Relaxed surfaces of MoIn22ScSe30S6 (Cm)

Miller indices refer to the conventional cell with roughly a = 19.6 Å, b = 11.7 Å, c = 15.7 Å, beta = 124.3°. A slab's termination, or an adsorbate's site, needn't be the most stable one. Unless it was free, the lattice is the bulk crystal's, which may come from another functional.

A (001) slab (44 In, 2 Mo, 12 S, 2 Sc and 60 Se atoms), relaxed in r2SCAN+rVV10 with the first 42 atoms held:
120
Lattice="11.4279 0 0 0.5401 20.0959 0 0 0 27.9564" pbc="T T F"
In 3.839 2.256 12.032
In 5.83 5.598 12.032
In 7.857 8.932 12.04
In 9.823 12.303 12.032
In 11.814 15.646 12.032
In 2.413 18.98 12.04
In 7.857 2.127 12.113
In 9.841 5.413 12.056
In 0.468 8.865 12.056
In 2.413 12.175 12.113
In 4.397 15.461 12.056
In 6.452 18.912 12.056
Se 0.69 6.395 13.373
Se 6.674 16.443 13.373
Se 5.909 3.287 13.531
Se 7.962 6.582 13.508
Se 9.973 9.96 13.508
Se 0.465 13.335 13.531
Se 2.518 16.63 13.508
Se 4.53 20.008 13.508
Se 10.032 3.026 13.58
Se 2.658 9.833 13.58
Se 4.588 13.074 13.58
Se 8.642 19.881 13.58
Se 6.322 9.847 14.094
Se 0.878 19.895 14.094
Se 2.244 3.159 14.171
Se 4.276 6.57 14.171
Se 8.228 13.207 14.171
Se 10.26 16.618 14.171
In 0.166 4.522 15.222
In 2.088 7.748 15.222
In 6.15 14.569 15.222
In 8.072 17.796 15.222
Sc 9.701 1.028 15.371
Sc 4.257 11.076 15.371
In 4.271 4.263 15.635
In 10.255 14.31 15.635
In 2.296 0.856 15.666
In 6.325 7.622 15.666
In 8.28 10.904 15.666
In 0.881 17.67 15.666
Se 8.371 1.813 7.072
Se 2.927 11.861 7.072
Se 9.307 5.776 7.208
Se 11.311 9.152 7.206
Se 3.864 15.824 7.208
Se 5.867 19.2 7.206
In 5.523 3.517 8.637
In 11.507 13.565 8.637
In 11.392 6.821 8.68
In 5.948 16.869 8.68
In 7.748 0.086 8.87
In 9.589 3.192 8.866
In 2.305 10.134 8.87
In 4.145 13.24 8.866
In 3.939 0.002 9.099
In 7.853 6.578 9.098
In 9.923 10.05 9.099
In 2.409 16.626 9.098
Se 11.536 4.492 10.061
Se 2.079 7.805 10.064
Se 6.092 14.54 10.061
Se 8.063 17.853 10.064
Se 1.985 1.07 10.304
Se 5.985 7.791 10.305
Se 7.969 11.118 10.304
Se 0.542 17.839 10.305
S 5.847 1.101 10.442
S 7.798 4.376 10.442
S 0.403 11.149 10.442
S 2.354 14.424 10.442
Se 9.64 1.066 10.538
S 9.774 7.785 10.493
Se 4.196 11.114 10.538
S 4.33 17.833 10.493
Se 3.836 4.52 10.645
Se 9.82 14.568 10.645
S 2.099 5.552 16.747
Se 9.727 5.583 16.72
Se 0.264 8.882 16.72
Se 4.283 15.631 16.72
S 8.083 15.6 16.747
Se 6.248 18.93 16.72
Se 7.754 2.191 16.807
Se 2.311 12.239 16.807
S 0.114 1.971 16.889
S 4.295 9.003 16.887
S 6.098 12.019 16.889
S 10.279 19.051 16.887
Se 3.993 2.161 17.261
Se 5.982 5.511 17.263
Se 7.945 8.88 17.307
Se 9.977 12.209 17.261
Se 0.538 15.559 17.263
Se 2.502 18.928 17.307
In 9.749 3.312 18.195
In 2.271 9.949 18.194
In 4.305 13.36 18.195
In 8.255 19.997 18.194
In 0.314 6.618 18.264
In 6.298 16.666 18.264
Mo 6.046 10.012 18.866
Mo 0.602 20.06 18.866
In 2.304 3.26 19.072
In 4.216 6.477 19.08
In 8.288 13.308 19.072
In 10.2 16.525 19.08
Se 9.532 1.127 19.84
Se 4.088 11.175 19.84
Se 11.446 4.488 19.867
Se 2.042 7.895 19.867
Se 6.002 14.536 19.867
Se 8.026 17.943 19.867
Se 1.761 0.918 20.176
Se 6.036 8.057 20.168
Se 7.745 10.966 20.176
Se 0.592 18.105 20.168
Se 3.99 4.431 20.566
Se 9.974 14.479 20.566

A (001) slab (44 In, 2 Mo, 12 S, 2 Sc and 60 Se atoms), relaxed in r2SCAN+rVV10 with the first 42 atoms held:
120
Lattice="11.4279 0 0 0.5401 20.0959 0 0 0 27.8943" pbc="T T F"
In 7.519 0.095 12.185
In 9.482 3.392 12.185
In 11.532 6.744 12.227
In 2.075 10.143 12.185
In 4.038 13.44 12.185
In 6.088 16.792 12.227
In 2.205 3.221 12.532
In 4.202 6.575 12.532
Mo 6.054 10.006 12.498
In 8.189 13.269 12.532
In 10.186 16.623 12.532
Mo 0.61 20.054 12.498
Se 9.478 1.161 13.726
Se 11.503 4.461 13.701
Se 2.097 7.857 13.701
Se 4.034 11.209 13.726
Se 6.059 14.509 13.701
Se 8.081 17.904 13.701
Se 5.803 1.051 14.32
Se 1.602 1.212 14.27
Se 7.824 4.445 14.32
Se 9.851 7.745 14.314
Se 5.682 8.062 14.27
Se 0.359 11.099 14.32
Se 7.586 11.26 14.27
Se 2.38 14.493 14.32
Se 4.407 17.793 14.314
Se 11.666 18.11 14.27
Se 3.659 4.627 14.376
Se 9.643 14.675 14.376
In 3.89 2.214 15.721
In 5.89 5.573 15.721
In 7.877 8.92 15.672
In 9.874 12.262 15.721
In 0.447 15.621 15.721
In 2.433 18.968 15.672
In 7.924 2.087 15.789
In 9.952 5.429 15.8
In 0.507 8.759 15.8
In 2.48 12.135 15.789
In 4.508 15.477 15.8
In 6.491 18.807 15.8
Se 9.812 2.686 7.407
Se 4.368 12.734 7.407
Se 2.206 3.278 7.828
Se 4.006 6.776 7.766
Se 6.552 9.653 7.845
Se 8.19 13.326 7.828
Se 9.99 16.824 7.766
Se 1.108 19.701 7.845
In 11.386 3.983 8.904
In 5.942 14.031 8.904
Sc 10.008 0.998 9.255
Sc 4.564 11.045 9.255
In 3.982 4.474 9.38
In 9.966 14.522 9.38
In 2.184 0.914 9.53
In 2.396 7.658 9.458
In 8.168 10.962 9.53
In 8.38 17.706 9.458
In 6.289 7.737 9.578
In 0.845 17.785 9.578
Se 9.927 5.5 10.405
Se 0.368 8.848 10.373
Se 4.483 15.548 10.405
Se 6.352 18.895 10.373
Se 7.848 2.056 10.467
Se 2.404 12.104 10.467
Se 6.042 5.44 10.797
Se 0.598 15.488 10.797
S 0.194 1.993 10.915
Se 4.057 2.19 10.915
S 4.327 8.942 10.887
S 6.178 12.041 10.915
Se 10.041 12.238 10.915
S 10.311 18.989 10.887
S 2.282 5.573 10.969
S 8.266 15.621 10.969
Se 8.043 8.882 11.249
Se 2.599 18.93 11.249
S 9.847 9.996 17.018
S 4.403 20.044 17.018
S 5.89 3.225 17.136
S 7.961 6.697 17.113
S 0.446 13.273 17.136
S 2.517 16.745 17.113
Se 2.115 3.294 17.441
Se 9.714 3.286 17.352
Se 0.371 6.644 17.388
Se 4.141 6.631 17.377
Se 2.291 9.924 17.377
Se 4.27 13.334 17.352
Se 8.099 13.342 17.441
Se 6.355 16.692 17.388
Se 10.125 16.679 17.377
Se 8.275 19.972 17.377
Se 6.084 9.948 17.46
Se 0.64 19.996 17.46
In 2.251 0.916 18.756
In 4.229 4.294 18.814
In 6.243 7.633 18.827
In 8.235 10.964 18.756
In 10.213 14.342 18.814
In 0.799 17.681 18.827
In 6.316 1.324 19.044
In 9.839 7.216 19.045
In 0.872 11.372 19.044
In 4.395 17.264 19.045
In 8.462 4.038 19.69
In 3.018 14.086 19.69
Se 4.146 1.999 20.335
Se 6.15 5.415 20.31
Se 10.13 12.047 20.335
Se 0.706 15.463 20.31
Se 8.223 8.794 20.351
Se 2.779 18.842 20.351
Se 8.116 1.776 20.761
Se 10.294 5.411 20.757
Se 2.672 11.824 20.761
Se 4.85 15.459 20.757

A (11-1) slab (44 In, 2 Mo, 12 S, 2 Sc and 60 Se atoms, net moment 2 μB), relaxed in r2SCAN+rVV10 with the first 61 atoms held:
120
Lattice="11.4279 0 0 2.1733 14.1148 0 0 0 33.4443" pbc="T T F"
S 11.568 12.807 11.795
Sc 9.701 10.88 12.006
Se 3.989 8.729 12.306
In 2.296 11.084 12.28
Se 8.102 8.746 12.451
Se 11.766 9.225 12.639
In 1.873 6.976 12.679
In 5.912 6.965 12.748
Se 7.661 5.049 13.134
S 3.805 5.078 13.123
Se 11.391 5.121 13.13
In 1.717 3.194 13.445
Se 7.305 0.946 13.635
In 5.751 3.207 13.588
Se 10.856 1.467 13.801
Se 3.63 1.45 13.968
In 7.519 13.226 14.015
Mo 11.498 13.46 14.262
Se 5.739 11.275 14.554
S 9.759 11.621 14.592
Se 2.012 11.828 14.826
In 7.531 9.443 15.011
In 11.769 9.802 15.301
Se 1.978 7.41 15.415
Se 6.134 7.213 15.535
In 11.273 5.667 15.745
Se 9.72 8.016 15.686
In 3.857 5.617 15.925
Se 5.661 3.737 16.227
S 1.805 3.789 16.237
Se 9.395 3.813 16.203
In 11.148 1.844 16.502
Se 8.952 0.218 16.744
In 3.778 1.899 16.7
Se 7.541 13.729 16.712
Se 1.693 0.135 17.053
In 5.548 11.937 17.16
In 9.646 12.152 17.434
Se 3.757 9.975 17.618
S 7.622 10.194 17.762
Se 11.521 10.398 17.916
In 5.61 8.183 17.982
In 9.715 8.463 18.382
Se 11.353 6.145 18.458
Se 4.048 6.088 18.717
In 9.283 4.361 18.822
Se 7.688 6.684 18.826
In 1.873 4.386 18.972
Se 3.664 2.474 19.32
Se 7.409 2.51 19.284
S 11.26 2.495 19.288
In 9.161 0.582 19.603
In 1.795 0.599 19.766
Se 5.519 12.403 19.837
Se 9.103 13.089 19.948
Se 13.268 12.967 20.094
In 3.498 10.59 20.23
In 7.649 10.842 20.522
Se 1.749 8.638 20.696
S 5.584 8.883 21.046
Se 9.534 9.095 20.988
Se 11.328 2.951 6.84
In 9.598 5.741 6.968
Se 7.506 3.958 7.775
Se 5.655 14.003 7.916
In 1.585 1.561 8.155
In 9.262 2.089 8.155
Se 9.822 14.061 8.249
Se 5.767 9.795 8.642
S 13.493 13.901 8.925
In 11.491 12.274 9.15
In 4.322 12.288 9.298
Se 2.299 10.55 9.384
Se 10.2 10.036 9.517
Se 9.394 6.629 9.745
In 3.899 8.296 9.724
In 7.861 8.719 9.742
Se 1.99 6.481 9.856
S 5.643 6.339 10.188
In 7.706 4.634 10.388
In 3.73 4.613 10.546
Se 1.546 2.905 10.585
Se 9.362 2.321 10.768
Se 5.605 2.766 10.843
In 7.238 0.562 10.92
In 0.115 0.64 11.33
Se 7.775 12.61 11.391
Se 4.169 12.927 11.859
Sc 3.764 7.021 21.257
In 7.784 7.109 21.513
Se 9.432 4.756 21.609
Se 5.788 5.222 21.708
Se 2.121 4.919 21.773
In 7.322 3.005 21.922
In 11.537 3.181 22.233
Se 5.374 1.211 22.287
Se 1.697 1.081 22.381
S 9.165 1.123 22.377
In 13.402 13.396 22.828
In 9.336 13.407 22.927
Se 3.526 11.073 22.989
Se 7.312 11.35 23.093
In 1.443 9.369 23.183
Se 11.38 11.704 23.447
S 3.843 7.757 23.722
Mo 5.592 9.502 23.681
Se 7.409 7.687 24.127
In 5.549 5.839 24.248
In 1.719 5.676 24.373
Se 11.632 7.704 24.668
In 5.21 1.703 24.881
In 9.431 1.906 24.878
Se 7.294 3.381 24.937
Se 11.556 3.44 24.864
In 6.569 12.628 25.398
S 8.867 13.704 25.443
Se 3.791 4.479 25.504
Se 12.747 13.788 25.464
Se 3.093 0.625 25.864
Se 5.566 10.27 25.961

A (111) slab (44 In, 2 Mo, 12 S, 2 Sc and 60 Se atoms, net moment 0.6 μB), relaxed in r2SCAN+rVV10 with the first 68 atoms held:
120
Lattice="11.4279 0 0 -1.6332 19.5334 0 0 0 31.486" pbc="T T F"
Sc 2.084 5.227 12.023
In 6.107 4.902 12.129
Se 6.055 7.616 12.544
In 2.224 10.706 12.466
In 9.64 10.861 12.57
Se 6.028 13.532 12.823
S 2.172 13.533 12.853
Se 9.757 13.513 12.892
In 6.146 16.181 13.164
In 2.084 16.341 13.201
Se 9.719 19.39 13.212
In -0.099 2.572 13.601
Se 6.044 18.899 13.595
Mo 3.881 2.262 13.743
Se 0.116 5.218 13.795
Se 1.875 19.165 13.773
S 3.951 4.808 13.916
Se 7.901 4.795 14.134
Se 4.501 10.563 14.102
In 3.977 7.935 14.236
Se 0.345 10.614 14.327
In 8.081 7.466 14.372
Se 8.087 10.163 14.814
In 0.24 13.345 14.794
In 4.279 13.283 14.761
Se 0.332 16.023 15.129
S 4.182 16.024 15.113
Se 8.015 16.001 15.083
In 8.129 18.667 15.379
In 4.071 18.873 15.391
Se 1.861 2.343 15.461
Se 9.614 1.865 15.831
In 1.865 5.033 15.794
Se 5.412 2.019 15.9
In 6.015 4.675 15.939
Se 2.124 7.704 16.05
S 5.989 7.497 16.211
Se 9.888 7.286 16.354
In 5.898 10.344 16.382
Se 6.469 12.993 16.543
In 10.136 9.954 16.629
Se 2.356 13.135 16.574
Se 10.133 12.661 16.936
In 6.224 15.717 17.005
In 2.206 15.867 17.031
Se -1.417 18.526 17.272
S 6.156 18.499 17.318
Se 2.318 18.524 17.352
In 0.307 1.661 17.617
Se 3.886 4.823 17.637
In 7.701 1.802 17.65
Se 0.207 4.399 18.088
In 3.915 7.508 18.055
In 8.013 7.18 18.17
Se 7.47 4.498 18.251
Se 4.106 10.189 18.264
S 8.126 10.042 18.579
Se 0.378 9.754 18.7
Sc 8.068 12.73 18.707
Se 8.399 15.413 18.699
In 0.663 12.404 18.813
Se 4.276 15.639 18.836
In 8.208 18.209 19.15
Se 0.611 15.118 19.229
In 4.196 18.363 19.254
Se 2.217 1.501 19.507
S 9.789 1.501 19.538
Se 5.947 1.481 19.576
Se -0.709 17.429 7.083
Se 1.234 2.735 7.497
In 1.655 0.242 7.832
Se 1.091 8.958 8.086
In 1.918 11.197 8.946
Se 1.852 13.845 8.923
Se 3.901 0.109 9.322
In 9.638 17.248 9.387
In 0.035 3.009 9.745
S 0.224 0.199 9.931
Se 0.647 5.549 9.855
Se 4.374 5.08 10.079
In 4.162 2.544 10.204
In 0.161 8.16 10.394
Se 7.264 17.225 10.429
Se 4.064 11.151 10.49
S 0.217 11.194 10.843
In 3.961 13.767 11.005
In 0.286 13.78 11.067
Se 3.941 16.429 11.334
Se 9.445 2.683 11.365
Se -0.166 16.487 11.39
In 0.601 19.139 11.435
In 9.37 0.028 11.539
Se 9.316 8.444 11.659
S 2.115 2.579 11.866
Se 2.403 7.97 11.922
Se 5.908 2.191 12.115
In 2.21 4.16 19.758
In 9.669 4.366 19.94
Se 5.95 7.313 19.908
In 6.121 9.953 20.209
S 9.965 12.205 20.43
Se 9.523 7.058 20.507
Se 6.059 12.634 20.469
Mo 9.914 9.745 20.567
Se 2.582 6.556 20.676
Se -1.072 18.104 20.828
In 9.959 15.491 20.896
Se 6.251 18.148 21.093
In 0.244 1.189 21.345
In 8.03 1.244 21.426
S 0.263 3.778 21.52
Se 7.853 3.865 21.91
In 0.353 6.983 22.048
Se 0.244 9.595 22.248
In 8.064 12.486 22.161
Se 7.917 9.883 22.307
Se 8.984 14.661 23.105
In 10.024 3.832 23.435
Se 10.069 1.181 23.478
Se 10.878 6.045 24.316

A (31-1) slab (44 In, 2 Mo, 12 S, 2 Sc and 60 Se atoms), relaxed in r2SCAN+rVV10 with the first 65 atoms held:
120
Lattice="14.2811 0 0 -7.8379 18.5123 0 0 0 30.3171" pbc="T T F"
In -1.639 8.778 12.079
Mo -4.016 15.138 12.183
S -4.652 12.678 12.44
Se 0.798 0.294 12.542
Se -2.264 6.183 12.461
In 8.942 9.621 12.681
Se 10.85 0.853 13.003
In 6.691 16.205 12.97
Se 6.119 13.548 13.15
In 2.528 16.654 13.094
S 7.229 1.699 13.436
In 7.783 4.408 13.352
Se 8.063 7.2 13.434
Se 2.006 14.048 13.386
Se -1.687 14.719 13.39
Se 4.555 7.893 13.47
In -1.269 17.426 13.524
In 4.045 5.262 13.734
Se 3.603 2.519 13.799
Se 0.435 8.39 13.79
In -0.065 5.696 13.941
In -2.401 12.218 14.2
Se -0.689 3.14 14.346
Se -5.335 15.778 14.329
S -3.046 9.462 14.37
In 10.479 6.714 14.493
In 8.255 13.248 14.814
Se 7.776 10.546 14.932
Se 4.575 16.39 14.947
In 4.131 13.654 15.007
In 9.408 1.445 15.176
Se 9.877 4.178 15.255
Se 3.609 11.017 15.275
Se 0.041 11.683 15.315
S 0.97 17.225 15.297
Se 6.156 4.866 15.357
In 0.369 14.434 15.4
In 5.653 2.256 15.647
Se 2.047 5.376 15.611
Se -2.658 18.057 15.714
In 1.506 2.725 15.793
In -0.803 9.195 16.084
Se 0.938 0.128 16.235
Se -3.842 12.759 16.311
S -1.311 6.361 16.377
Sc 12.229 3.778 16.525
In 9.842 10.164 16.679
Se 9.401 7.472 16.848
Se 6.185 13.346 16.844
In 5.723 10.611 16.86
Se 11.422 1.258 17.075
Se 5.199 8.001 17.148
In 3.089 16.975 17.057
Se 7.791 1.866 17.223
Se 1.578 8.545 17.238
S 2.548 14.177 17.188
In 1.969 11.408 17.287
Se 3.606 2.394 17.527
Se -1.064 15.034 17.536
In -0.598 17.768 17.517
In -4.688 18.235 17.722
Mo 0.772 6.083 17.827
S 0.137 3.624 18.083
Se -5.313 15.641 18.105
Se -2.251 9.752 18.185
Se 6.494 4.216 7.11
In 5.518 6.307 8.046
Se -5.386 17.379 8.057
Se 8.809 12.497 8.639
S 3.27 6.704 8.753
In -4.77 15.011 8.765
Se 3.252 2.115 9.424
Se 7.475 7.21 9.372
In 7.33 4.002 9.539
Se 6.888 1.378 9.655
In 3.237 4.586 9.969
Se -2.542 14.504 9.977
Se 0.478 8.693 10.222
In -3.194 11.952 10.38
In -5.677 18.252 10.468
Se -3.837 9.32 10.55
S -6.201 15.307 10.925
Sc 7.64 12.791 10.984
Se 9.3 3.966 11.229
In 8.774 1.172 11.442
S 5.5 4.538 11.361
Se 6.679 10.445 11.4
In 4.959 1.864 11.498
In 6.264 7.815 11.513
Se 0.492 17.013 11.472
Se -3.174 17.577 11.548
In 2.267 8.015 11.87
Se 1.897 5.356 12.028
Se -1.113 11.492 11.994
In 13.786 0.634 18.335
In -2.756 7.051 18.426
Se 7.778 10.009 18.738
S 4.128 11.579 18.809
Se 10.798 4.518 18.871
Se 3.048 5.621 19.043
In 3.625 8.255 19.11
In 4.736 14.077 19.051
In 0.964 14.572 19.187
Se 4.97 16.701 19.156
Se 1.424 17.287 19.175
Se 0.423 11.765 19.417
S 1.845 0.726 19.818
In 2.144 3.274 19.807
Se -0.556 6.628 20.009
In -6.756 15.974 20.181
In -1.317 4.049 20.263
In 6.235 11.127 20.351
Se 12.378 1.381 20.502
In 2.592 11.653 20.83
Se 6.379 13.591 21.144
Se 2.766 14.234 21.124
Se 4.134 9.592 21.51
In 0.28 0.83 21.819
Se 0.825 3.412 22.112
Se -7.07 16.948 22.554
